Relaxed structures from a DFT study of these cases:
- rutile TiO2 with 4 Mg for Ti and 8 Ta for Ti in 12 formula units; lowest arrangement found, stress-free
- anatase TiO2 with 4 Mg for Ti and 8 Ta for Ti in 12 formula units; lowest arrangement found, stress-free
- α-PbO2-type TiO2 with 4 Mg for Ti and 8 Ta for Ti in 12 formula units; lowest arrangement found, stress-free

They can include metastable forms, forms that only their symmetry keeps from distorting, and reference structures, such as a clean host or a free molecule. Many lattices were held, and may come from another functional. Learned potentials proposed many of the starting structures, and made any amorphous part.

A crystal, started in the rutile structure (MgTa2O6), relaxed in PBEsol with the lattice free:
{"group": "P4_2/mnm", "cell": {"a": 4.727, "c": 9.176}, "sites": [["Mg", "2a", 0, 0, 0], ["O", "4f", 0.1897, 0.8103, 0.5], ["O", "8j", 0.2025, 0.7975, 0.1757], ["Ta", "4e", 0, 0, 0.3322]]}

A crystal, started in the rutile structure (MgTa2O6), relaxed in r2SCAN+rVV10 with the lattice free:
{"group": "P4_2/mnm", "cell": {"a": 4.709, "c": 9.174}, "sites": [["Mg", "2a", 0, 0, 0], ["O", "4f", 0.1903, 0.8097, 0.5], ["O", "8j", 0.2019, 0.7981, 0.1748], ["Ta", "4e", 0, 0, 0.3323]]}

A crystal, started in the rutile structure (MgTa2O6), relaxed in LDA with the lattice free:
{"group": "P4_2/mnm", "cell": {"a": 4.688, "c": 9.114}, "sites": [["Mg", "2a", 0, 0, 0], ["O", "4f", 0.1908, 0.8092, 0.5], ["O", "8j", 0.2019, 0.7981, 0.1747], ["Ta", "4e", 0, 0, 0.3323]]}

A crystal, started in the columbite structure (4 Mg, 24 O and 8 Ta atoms), loosely relaxed in PBEsol with the lattice free:
36
Lattice="4.672 0.0068 -5.031 4.7107 5.691 0.0282 4.7284 -5.6803 5.0907" pbc="T T T"
Mg 4.727 0.946 -3.795
Ta 7.088 3.891 -3.759
O 5.843 -0.717 -2.843
O 6.101 2.211 -2.825
O 8.181 -2.156 -2.06
O 8.2 3.523 -2.053
O 3.69 0.617 -1.985
O 8.351 0.65 -1.963
Ta 4.755 -0.961 -1.216
Ta 9.41 -0.911 -1.207
Ta 7.027 1.844 -1.21
Ta 11.817 1.801 -1.183
O 5.824 0.618 -0.415
O 10.507 0.643 -0.429
O 1.171 0.681 -0.431
O 5.978 -2.147 -0.338
O 10.689 -2.124 -0.34
O 6.044 3.456 -0.327
O 8.084 -3.43 0.415
O 3.664 -0.716 0.435
O 8.345 -0.711 0.434
O 3.396 2.242 0.386
O 8.121 2.22 0.44
O 13.043 -0.637 0.579
Ta 2.363 -1.957 1.215
Mg 4.725 1.004 1.313
Ta 7.163 -1.932 1.433
Mg 9.485 0.936 1.385
O 10.584 -0.671 2.133
O 6.105 -3.449 2.214
O 5.82 -0.699 2.178
O 6.103 2.258 2.235
O 8.185 -2.188 2.971
O 8.332 0.678 3.035
Ta 7.133 -3.886 3.877
Mg 9.482 -0.861 3.871

A crystal, started in the columbite structure (4 Mg, 24 O and 8 Ta atoms), loosely relaxed in PBEsol with the lattice free:
36
Lattice="4.735 0.0096 -5.086 4.7204 5.6948 -0.0242 4.6687 -5.6736 5.0353" pbc="T T T"
Ta 4.63 1.066 -3.852
Ta 7.065 3.699 -3.85
O 5.931 2.218 -3.031
O 5.773 -0.704 -2.945
O 8.085 -2.122 -2.212
O 3.672 0.601 -2.226
O 8.311 0.637 -2.192
O 8.087 3.569 -2.162
Ta 4.689 -0.961 -1.27
Ta 9.303 -0.926 -1.263
Mg 6.972 1.858 -1.285
Mg 11.716 1.932 -1.282
O 5.852 -2.162 -0.512
O 10.619 -2.118 -0.432
O 5.606 0.61 -0.383
O 10.372 0.634 -0.429
O 5.92 3.546 -0.419
O 0.952 0.576 -0.329
O 12.964 -0.679 0.348
O 8.286 -0.61 0.32
O 8.115 -3.47 0.391
O 3.522 -0.68 0.38
O 8.063 2.235 0.446
O 3.366 2.162 0.529
Ta 2.27 -1.909 1.218
Ta 9.366 1.037 1.192
Mg 6.97 -1.94 1.256
Ta 4.714 0.946 1.331
O 5.852 -3.544 2.041
O 5.915 2.229 2.014
O 10.445 -0.707 2.061
O 5.65 -0.597 2.149
O 8.338 0.599 2.849
O 8.104 -2.182 3.012
Mg 6.978 -3.828 3.712
Ta 9.274 -0.934 3.679

A crystal, started in the columbite structure (MgTa2O6), relaxed in PBEsol with the lattice free:
{"group": "P-1", "cell": {"a": 6.888, "b": 7.38, "c": 8.946, "alpha": 81.5, "beta": 86.77, "gamma": 64.54}, "sites": [["Mg", "2i", 0.1033, 0.0303, 0.6317], ["Mg", "2i", 0.2183, 0.3088, 0.0219], ["O", "2i", 0.01, 0.3319, 0.5616], ["O", "2i", 0.0581, 0.0248, 0.863], ["O", "2i", 0.1029, 0.6264, 0.9905], ["O", "2i", 0.1684, 0.3624, 0.2572], ["O", "2i", 0.1838, 0.9676, 0.4114], ["O", "2i", 0.2463, 0.6941, 0.6728], ["O", "2i", 0.2731, 0.309, 0.7937], ["O", "2i", 0.3245, 0.0001, 0.1065], ["O", "2i", 0.3529, 0.6471, 0.2313], ["O", "2i", 0.3967, 0.3561, 0.5197], ["O", "2i", 0.4356, 0.9496, 0.6591], ["O", "2i", 0.4844, 0.6991, 0.9133], ["Ta", "2i", 0.0996, 0.5231, 0.6435], ["Ta", "2i", 0.2131, 0.8069, 0.0191], ["Ta", "2i", 0.4369, 0.8781, 0.3031], ["Ta", "2i", 0.4548, 0.3592, 0.3028]]}

A crystal, started in the columbite structure (MgTa2O6), loosely relaxed in r2SCAN+rVV10 with the lattice free:
{"group": "P-1", "cell": {"a": 6.877, "b": 7.357, "c": 8.917, "alpha": 81.43, "beta": 86.71, "gamma": 64.54}, "sites": [["Mg", "2i", 0.1029, 0.0305, 0.6315], ["Mg", "2i", 0.2183, 0.3092, 0.0221], ["O", "2i", 0.0093, 0.3318, 0.562], ["O", "2i", 0.0581, 0.0255, 0.8624], ["O", "2i", 0.1022, 0.6263, 0.9895], ["O", "2i", 0.1693, 0.3611, 0.2568], ["O", "2i", 0.1828, 0.969, 0.4111], ["O", "2i", 0.245, 0.6958, 0.6736], ["O", "2i", 0.2727, 0.3086, 0.7947], ["O", "2i", 0.3241, 0.0015, 0.1055], ["O", "2i", 0.3525, 0.6476, 0.2315], ["O", "2i", 0.397, 0.3568, 0.5203], ["O", "2i", 0.434, 0.9504, 0.6582], ["O", "2i", 0.4859, 0.6977, 0.9141], ["Ta", "2i", 0.0992, 0.5235, 0.6443], ["Ta", "2i", 0.2131, 0.8063, 0.0184], ["Ta", "2i", 0.4358, 0.8793, 0.3026], ["Ta", "2i", 0.4553, 0.3589, 0.303]]}

A crystal, started in the columbite structure (MgTa2O6), loosely relaxed in LDA with the lattice free:
{"group": "P-1", "cell": {"a": 6.845, "b": 7.315, "c": 8.859, "alpha": 81.49, "beta": 86.79, "gamma": 64.45}, "sites": [["Mg", "2i", 0.1028, 0.0303, 0.6316], ["Mg", "2i", 0.2178, 0.3093, 0.0221], ["O", "2i", 0.0094, 0.3317, 0.5623], ["O", "2i", 0.0572, 0.0258, 0.8621], ["O", "2i", 0.1026, 0.6254, 0.9898], ["O", "2i", 0.17, 0.3603, 0.2566], ["O", "2i", 0.1828, 0.9686, 0.4117], ["O", "2i", 0.245, 0.6962, 0.6734], ["O", "2i", 0.2735, 0.3083, 0.795], ["O", "2i", 0.3235, 0.0021, 0.105], ["O", "2i", 0.3529, 0.6485, 0.2314], ["O", "2i", 0.396, 0.3571, 0.5209], ["O", "2i", 0.4334, 0.9502, 0.6582], ["O", "2i", 0.4862, 0.698, 0.914], ["Ta", "2i", 0.0993, 0.5243, 0.6443], ["Ta", "2i", 0.2134, 0.8066, 0.0188], ["Ta", "2i", 0.4366, 0.8789, 0.3026], ["Ta", "2i", 0.4546, 0.3591, 0.3031]]}
